Relaxed structures: Fm-3m Ag(111) on I4/m Ga2Te5(121)

19 cells of Ag(111) on 2 of Ga2Te5(121), with [3-41] along [10-1]; the film is strained by +2.4% and −1.1% in the plane and −0.3% along its normal. The learned potential PET-MAD placed the film on the substrate, for up to three pairs of terminations. DFT then relaxed up to 6 Å on each side of the interface, with the rest of the substrate held and the rest of the film rigid, and the same atoms of each slab alone.

The interface (Ag95Ga28Te70), relaxed in r2SCAN+rVV10:
193
Lattice="1.2965 10.4716 0 -13.2511 0 0 0 0 44.8" pbc="T T F"
Te -9.14 6.015 6.54
Te -2.514 6.015 6.54
Te -10.438 0.033 6.968
Te -3.813 0.033 6.968
Te -11.877 3.421 7.104
Te -5.251 3.421 7.104
Ga -6.758 5.465 7.249
Ga -0.133 5.465 7.249
Te -7.57 1.814 7.292
Te -0.944 1.814 7.292
Te -5.689 7.822 7.629
Te 0.937 7.822 7.629
Ga -8.348 8.168 7.784
Ga -1.722 8.168 7.784
Ga -11.157 0.232 9.439
Ga -4.531 0.232 9.439
Te -7.208 0.561 9.759
Te -0.582 0.561 9.759
Te -7.353 4.985 10.197
Te -0.727 4.985 10.197
Te -11.472 6.803 10.357
Te -4.846 6.803 10.357
Te -8.983 8.408 10.4
Te -2.358 8.408 10.4
Te -10.415 2.398 10.785
Te -3.79 2.398 10.785
Ga -6.386 2.735 11.105
Ga 0.24 2.735 11.105
Ga -8.162 5.203 12.694
Ga -1.536 5.203 12.694
Te -10.773 5.513 12.996
Te -4.148 5.513 12.996
Te -10.9 9.957 13.359
Te -4.274 9.957 13.359
Te -9.698 1.201 13.488
Te -3.073 1.201 13.488
Te -7.2 2.916 13.617
Te -0.575 2.916 13.617
Te -7.327 7.36 13.981
Te -0.702 7.36 13.981
Ga -9.938 7.67 14.283
Ga -3.313 7.67 14.283
Ga -11.715 10.138 15.871
Ga -5.089 10.138 15.871
Te -7.7 10.449 16.173
Te -1.075 10.449 16.173
Te -9.123 4.421 16.537
Te -2.498 4.421 16.537
Te -6.626 6.136 16.666
Te 0 6.136 16.666
Te -10.753 7.851 16.795
Te -4.128 7.851 16.795
Te -12.176 1.824 17.158
Te -5.551 1.824 17.158
Ga -8.162 2.135 17.46
Ga -1.536 2.135 17.46
Ga -9.938 4.602 19.049
Ga -3.313 4.602 19.049
Te -12.55 4.913 19.351
Te -5.924 4.913 19.351
Te -6.051 9.357 19.714
Te 0.575 9.357 19.714
Te -11.475 0.6 19.843
Te -4.849 0.6 19.843
Te -8.977 2.316 19.972
Te -2.351 2.316 19.972
Te -9.103 6.76 20.335
Te -2.478 6.76 20.335
Ga -11.715 7.07 20.637
Ga -5.089 7.07 20.637
Ga -6.83 9.61 22.233
Ga -0.206 9.621 22.237
Te -9.45 9.878 22.563
Te -2.824 9.868 22.582
Te -10.914 3.811 22.846
Te -4.255 3.84 22.91
Te -8.408 5.541 22.909
Te -1.774 5.573 22.953
Te -5.93 7.27 23.115
Te 0.708 7.287 23.121
Te -7.247 1.332 23.323
Te -0.636 1.31 23.398
Ga -9.786 1.583 23.732
Ga -3.179 1.571 23.757
Ga -11.62 4.059 25.376
Ga -4.954 4.067 25.451
Te -7.563 4.189 25.72
Te -0.974 4.295 25.77
Te -7.918 8.869 26.037
Te -10.597 1.848 26.347
Te -1.093 8.821 26.274
Te -3.955 1.819 26.392
Te -10.671 6.338 26.371
Te -4.271 6.407 26.517
Te -11.85 10.189 26.502
Te -5.589 10.379 26.543
Ga -7.021 6.517 26.823
Ga -0.046 6.475 26.911
Ag -8.062 1.295 28.834
Ag -10.717 8.537 28.841
Ag -2.379 2.42 28.858
Ag -12.762 2.955 28.927
Ag -9.91 3.481 28.908
Ag -7.072 4.052 28.855
Ag -4.173 4.596 28.909
Ag -1.291 5.131 28.93
Ag -8.87 6.267 28.893
Ag -7.848 8.992 28.917
Ag -2.127 10.098 28.898
Ag -10.934 0.748 28.985
Ag -5.259 1.856 28.966
Ag -11.697 5.709 28.995
Ag -3.125 7.325 28.993
Ag -4.937 9.495 29.043
Ag -0.566 0.276 29.063
Ag -6 6.774 29.123
Ag -0.319 7.939 29.065
Ag -6.865 2.396 31.228
Ag -3.981 2.949 31.24
Ag -1.139 3.465 31.237
Ag -8.677 4.602 31.24
Ag -9.434 9.552 31.246
Ag -5.013 0.201 31.287
Ag -2.179 0.74 31.261
Ag -12.534 1.315 31.316
Ag -9.665 1.837 31.251
Ag -11.506 4.042 31.269
Ag -5.807 5.095 31.313
Ag -2.942 5.669 31.281
Ag -0.087 6.243 31.291
Ag -10.47 6.836 31.255
Ag -7.634 7.359 31.292
Ag -4.744 7.899 31.328
Ag -1.923 8.472 31.298
Ag 0.968 9.017 31.303
Ag -6.595 10.102 31.262
Ag -9.48 0.165 33.608
Ag -6.622 0.716 33.608
Ag -3.764 1.267 33.608
Ag -0.906 1.818 33.608
Ag -11.299 2.369 33.608
Ag -8.441 2.92 33.608
Ag -5.583 3.471 33.608
Ag -2.725 4.023 33.608
Ag 0.133 4.574 33.608
Ag -10.261 5.125 33.608
Ag -7.403 5.676 33.608
Ag -4.545 6.227 33.608
Ag -1.687 6.778 33.608
Ag -12.08 7.329 33.608
Ag -9.222 7.88 33.608
Ag -6.364 8.432 33.608
Ag -3.506 8.983 33.608
Ag -0.648 9.534 33.608
Ag -11.041 10.085 33.608
Ag -0.686 0.156 35.937
Ag -11.079 0.707 35.937
Ag -8.221 1.258 35.937
Ag -5.363 1.809 35.937
Ag -2.506 2.36 35.937
Ag 0.353 2.911 35.937
Ag -10.041 3.463 35.937
Ag -7.183 4.014 35.937
Ag -4.325 4.565 35.937
Ag -1.467 5.116 35.937
Ag -11.86 5.667 35.937
Ag -9.002 6.218 35.937
Ag -6.144 6.769 35.937
Ag -3.286 7.321 35.937
Ag -0.428 7.872 35.937
Ag -10.821 8.423 35.937
Ag -7.964 8.974 35.937
Ag -5.105 9.525 35.937
Ag -2.248 10.076 35.937
Ag -5.137 0.146 38.285
Ag -2.279 0.698 38.285
Ag -12.672 1.249 38.285
Ag -9.814 1.8 38.285
Ag -6.956 2.351 38.285
Ag -4.098 2.902 38.285
Ag -1.24 3.453 38.285
Ag -11.633 4.004 38.285
Ag -8.775 4.556 38.285
Ag -5.918 5.107 38.285
Ag -3.06 5.658 38.285
Ag -0.202 6.209 38.285
Ag -10.595 6.76 38.285
Ag -7.737 7.311 38.285
Ag -4.879 7.862 38.285
Ag -2.021 8.413 38.285
Ag 0.837 8.965 38.285
Ag -9.556 9.516 38.285
Ag -6.698 10.067 38.285

The strained slab of Fm-3m Ag(111) alone (Ag95), relaxed in r2SCAN+rVV10:
95
Lattice="1.2965 10.4716 0 -13.2511 0 0 0 0 22.4" pbc="T T F"
Ag -0.561 0.212 6.558
Ag -10.954 0.763 6.558
Ag -8.096 1.314 6.558
Ag -5.238 1.865 6.558
Ag -2.381 2.416 6.558
Ag -12.774 2.967 6.558
Ag -9.915 3.519 6.558
Ag -7.057 4.07 6.559
Ag -4.199 4.622 6.558
Ag -1.342 5.172 6.557
Ag -11.735 5.723 6.558
Ag -8.877 6.274 6.558
Ag -6.019 6.826 6.558
Ag -3.161 7.377 6.558
Ag -0.303 7.928 6.558
Ag -10.697 8.478 6.558
Ag -7.839 9.03 6.558
Ag -4.981 9.581 6.558
Ag -2.122 10.132 6.558
Ag -5.02 0.2 8.881
Ag -2.162 0.751 8.881
Ag -12.555 1.302 8.881
Ag -9.697 1.852 8.881
Ag -6.84 2.404 8.881
Ag -3.981 2.955 8.881
Ag -1.124 3.507 8.88
Ag -11.517 4.057 8.881
Ag -8.659 4.609 8.881
Ag -5.8 5.16 8.881
Ag -2.942 5.711 8.881
Ag -0.085 6.262 8.881
Ag -10.478 6.813 8.881
Ag -7.62 7.364 8.881
Ag -4.762 7.915 8.881
Ag -1.904 8.467 8.881
Ag 0.954 9.018 8.881
Ag -9.44 9.569 8.881
Ag -6.582 10.12 8.881
Ag -9.474 0.179 11.203
Ag -6.616 0.73 11.203
Ag -3.758 1.281 11.203
Ag -0.9 1.832 11.203
Ag -11.293 2.383 11.203
Ag -8.435 2.934 11.203
Ag -5.578 3.486 11.203
Ag -2.72 4.037 11.203
Ag 0.138 4.588 11.203
Ag -10.255 5.139 11.203
Ag -7.397 5.69 11.203
Ag -4.539 6.241 11.203
Ag -1.681 6.792 11.203
Ag -12.074 7.343 11.203
Ag -9.216 7.894 11.203
Ag -6.358 8.446 11.203
Ag -3.5 8.997 11.203
Ag -0.642 9.548 11.203
Ag -11.036 10.099 11.203
Ag -0.68 0.17 13.532
Ag -11.073 0.721 13.532
Ag -8.216 1.272 13.532
Ag -5.358 1.823 13.532
Ag -2.5 2.374 13.532
Ag 0.358 2.925 13.532
Ag -10.035 3.477 13.532
Ag -7.177 4.028 13.532
Ag -4.319 4.579 13.532
Ag -1.461 5.13 13.532
Ag -11.854 5.681 13.532
Ag -8.996 6.232 13.532
Ag -6.138 6.783 13.532
Ag -3.28 7.335 13.532
Ag -0.422 7.886 13.532
Ag -10.816 8.437 13.532
Ag -7.958 8.988 13.532
Ag -5.1 9.539 13.532
Ag -2.242 10.09 13.532
Ag -5.131 0.16 15.88
Ag -2.273 0.712 15.88
Ag -12.666 1.263 15.88
Ag -9.808 1.814 15.88
Ag -6.95 2.365 15.88
Ag -4.092 2.916 15.88
Ag -1.234 3.467 15.88
Ag -11.628 4.018 15.88
Ag -8.77 4.569 15.88
Ag -5.912 5.121 15.88
Ag -3.054 5.672 15.88
Ag -0.196 6.223 15.88
Ag -10.589 6.774 15.88
Ag -7.731 7.325 15.88
Ag -4.873 7.876 15.88
Ag -2.015 8.427 15.88
Ag 0.843 8.979 15.88
Ag -9.55 9.53 15.88
Ag -6.692 10.081 15.88
